Relaxed structures from a DFT study of the reaction GeH4(g) → GeH3* + H* (dissociative adsorption) at two neighbouring top atoms (bare Si and bare Si) on otherwise H-covered 4H-SiC(0001)

They can include metastable forms and reference structures, such as a clean host or a free molecule. Learned potentials proposed many of the starting structures, and made any amorphous part.

A slab (C48GeH26Si48), relaxed in r2SCAN+rVV10 with the first 36 atoms held:
123
Lattice="10.6518 0 0 -5.3259 9.2247 0 0 0 25" pbc="T T F"
H 1.775 0 6
H 7.101 0 6
H -0.888 1.538 6
H 4.438 1.538 6
H 1.775 3.075 6
H 7.101 3.075 6
H -0.888 4.612 6
H 4.438 4.612 6
H -3.551 6.15 6
H 1.775 6.15 6
H -0.888 7.687 6
H 4.438 7.687 6
C 1.775 0 7.08
C 7.101 0 7.08
C -0.888 1.538 7.08
C 4.438 1.538 7.08
C 1.775 3.075 7.08
C 7.101 3.075 7.08
C -0.888 4.612 7.08
C 4.438 4.612 7.08
C -3.551 6.15 7.08
C 1.775 6.15 7.08
C -0.888 7.687 7.08
C 4.438 7.687 7.08
Si 3.551 0 7.707
Si 8.877 0 7.707
Si 0.888 1.538 7.707
Si 6.213 1.538 7.707
Si -1.775 3.075 7.707
Si 3.551 3.075 7.707
Si 0.888 4.612 7.707
Si 6.213 4.612 7.707
Si -1.775 6.15 7.707
Si 3.551 6.15 7.707
Si -4.438 7.687 7.707
Si 0.888 7.687 7.707
C 3.551 0 9.588
C 8.876 0 9.588
C 0.888 1.538 9.589
C 6.213 1.538 9.589
C -1.775 3.075 9.588
C 3.55 3.075 9.589
C 0.888 4.612 9.589
C 6.213 4.612 9.589
C -1.775 6.15 9.589
C 3.55 6.15 9.589
C -4.438 7.687 9.588
C 0.887 7.687 9.589
Si 0 0 10.222
Si 5.326 0 10.223
Si 2.663 1.537 10.223
Si 7.989 1.537 10.223
Si 0 3.075 10.223
Si 5.326 3.075 10.223
Si -2.663 4.612 10.222
Si 2.663 4.613 10.224
Si 0 6.149 10.223
Si 5.326 6.15 10.223
Si -2.663 7.687 10.223
Si 2.663 7.687 10.223
C 5.326 0 12.112
C 2.663 1.538 12.113
C 7.988 1.538 12.112
C 0 3.075 12.114
C 5.326 3.075 12.114
C -2.662 4.612 12.11
C 2.662 4.612 12.116
C 0 6.149 12.115
C 5.326 6.15 12.111
C -2.663 7.688 12.111
C 2.663 7.687 12.112
C 5.325 9.224 12.111
Si 8.876 0 12.741
Si 0.886 1.535 12.734
Si 6.213 1.537 12.742
Si 3.552 3.075 12.74
Si 8.875 3.075 12.741
Si 0.887 4.613 12.742
Si 6.215 4.613 12.74
Si -1.776 6.15 12.741
Si 3.551 6.151 12.743
Si -4.438 7.686 12.74
Si 0.888 7.688 12.742
Si -1.774 9.224 12.741
C 3.551 -0.001 14.625
C 8.877 0 14.625
C 0.886 1.534 14.622
C 6.213 1.538 14.625
C 3.553 3.076 14.635
C 8.875 3.075 14.623
C 0.887 4.613 14.64
C 6.216 4.613 14.62
C -1.775 6.151 14.622
C 3.551 6.151 14.624
C -4.439 7.687 14.622
C 0.888 7.688 14.623
Si 7.101 0 15.246
Si 9.759 1.538 15.246
Si 1.774 3.07 15.191
Si 7.1 3.076 15.245
Si -3.551 6.15 15.244
Si -0.887 7.686 15.246
Si 4.439 7.688 15.247
Si -3.548 9.219 15.247
Si 4.441 1.532 15.252
Si -0.898 4.613 15.252
Si 4.446 4.621 15.251
Si 1.78 6.158 15.256
H 7.101 0 16.736
H -0.883 1.541 16.736
H 4.44 1.533 16.741
H 1.742 2.951 16.724
H 7.1 3.078 16.735
H -0.908 4.616 16.739
H 4.462 4.626 16.737
H 7.101 6.149 16.733
H 1.78 6.169 16.742
H -0.887 7.685 16.736
H 4.441 7.689 16.736
H -3.552 9.223 16.735
H 0.971 4.333 18.436
H 3.122 3.63 18.47
Ge 1.702 2.931 18.558

A slab (C48GeH26Si48), relaxed in r2SCAN+rVV10 with the first 36 atoms held:
123
Lattice="10.6518 0 0 -5.3259 9.2247 0 0 0 25" pbc="T T F"
H 1.775 0 6
H 7.101 0 6
H -0.888 1.538 6
H 4.438 1.538 6
H 1.775 3.075 6
H 7.101 3.075 6
H -0.888 4.612 6
H 4.438 4.612 6
H -3.551 6.15 6
H 1.775 6.15 6
H -0.888 7.687 6
H 4.438 7.687 6
C 1.775 0 7.08
C 7.101 0 7.08
C -0.888 1.538 7.08
C 4.438 1.538 7.08
C 1.775 3.075 7.08
C 7.101 3.075 7.08
C -0.888 4.612 7.08
C 4.438 4.612 7.08
C -3.551 6.15 7.08
C 1.775 6.15 7.08
C -0.888 7.687 7.08
C 4.438 7.687 7.08
Si 3.551 0 7.707
Si 8.877 0 7.707
Si 0.888 1.538 7.707
Si 6.213 1.538 7.707
Si -1.775 3.075 7.707
Si 3.551 3.075 7.707
Si 0.888 4.612 7.707
Si 6.213 4.612 7.707
Si -1.775 6.15 7.707
Si 3.551 6.15 7.707
Si -4.438 7.687 7.707
Si 0.888 7.687 7.707
C 3.55 0 9.589
C 8.877 0 9.589
C 0.888 1.537 9.589
C 6.213 1.537 9.588
C -1.775 3.075 9.588
C 3.55 3.074 9.589
C 0.887 4.612 9.588
C 6.213 4.613 9.588
C 3.551 6.15 9.588
C -1.776 6.151 9.588
C -4.438 7.688 9.589
C 0.887 7.688 9.588
Si 0.001 0 10.225
Si 5.325 0 10.224
Si 2.662 1.537 10.225
Si 7.989 1.537 10.222
Si 0.001 3.074 10.224
Si 5.326 3.075 10.221
Si -2.663 4.612 10.222
Si 2.663 4.612 10.221
Si 0 6.15 10.221
Si 5.327 6.151 10.224
Si -2.663 7.688 10.225
Si 2.663 7.687 10.221
C 0.001 0 12.117
C 5.324 0 12.114
C 2.663 1.536 12.117
C 7.989 1.538 12.11
C 0.001 3.073 12.114
C 5.326 3.075 12.11
C -2.663 4.612 12.11
C 2.663 4.612 12.109
C -0.001 6.151 12.109
C 5.327 6.152 12.114
C -2.664 7.688 12.117
C 2.664 7.687 12.109
Si 3.548 0 12.75
Si 8.876 0 12.738
Si 0.889 1.535 12.75
Si 6.214 1.538 12.738
Si -1.775 3.075 12.738
Si 3.551 3.075 12.738
Si 0.887 4.614 12.736
Si 6.214 4.612 12.738
Si -1.775 6.149 12.738
Si 3.55 6.149 12.736
Si -4.437 7.69 12.75
Si 0.888 7.687 12.736
C 8.875 0 14.621
C 0.888 1.538 14.641
C 6.215 1.538 14.621
C -1.776 3.076 14.621
C 3.551 3.076 14.621
C 0.886 4.615 14.618
C 6.213 4.611 14.621
C -1.775 6.149 14.621
C 3.549 6.147 14.618
C 0.891 7.687 14.618
C 6.212 7.687 14.641
C -1.775 9.224 14.641
Si 7.101 0 15.239
Si 4.443 1.542 15.242
Si 9.758 1.539 15.242
Si 1.777 3.084 15.241
Si 7.101 3.075 15.241
Si -0.887 4.612 15.239
Si 4.438 4.613 15.239
Si 1.775 6.15 15.238
Si 7.103 6.144 15.242
Si -0.88 7.681 15.24
Si 4.429 7.684 15.24
Si 1.775 0 15.295
H 9.734 1.538 16.733
H 4.454 1.564 16.733
H 1.789 3.119 16.728
H 7.101 3.075 16.732
H -0.884 4.61 16.731
H 4.438 4.616 16.731
H -3.536 6.123 16.733
H 1.775 6.15 16.729
H -0.857 7.653 16.728
H 4.393 7.678 16.728
H 1.773 9.223 16.731
Ge 1.775 0.001 17.714
H 1.191 1.296 18.263
H -4.379 8.072 18.266
H -2.137 9.085 18.266
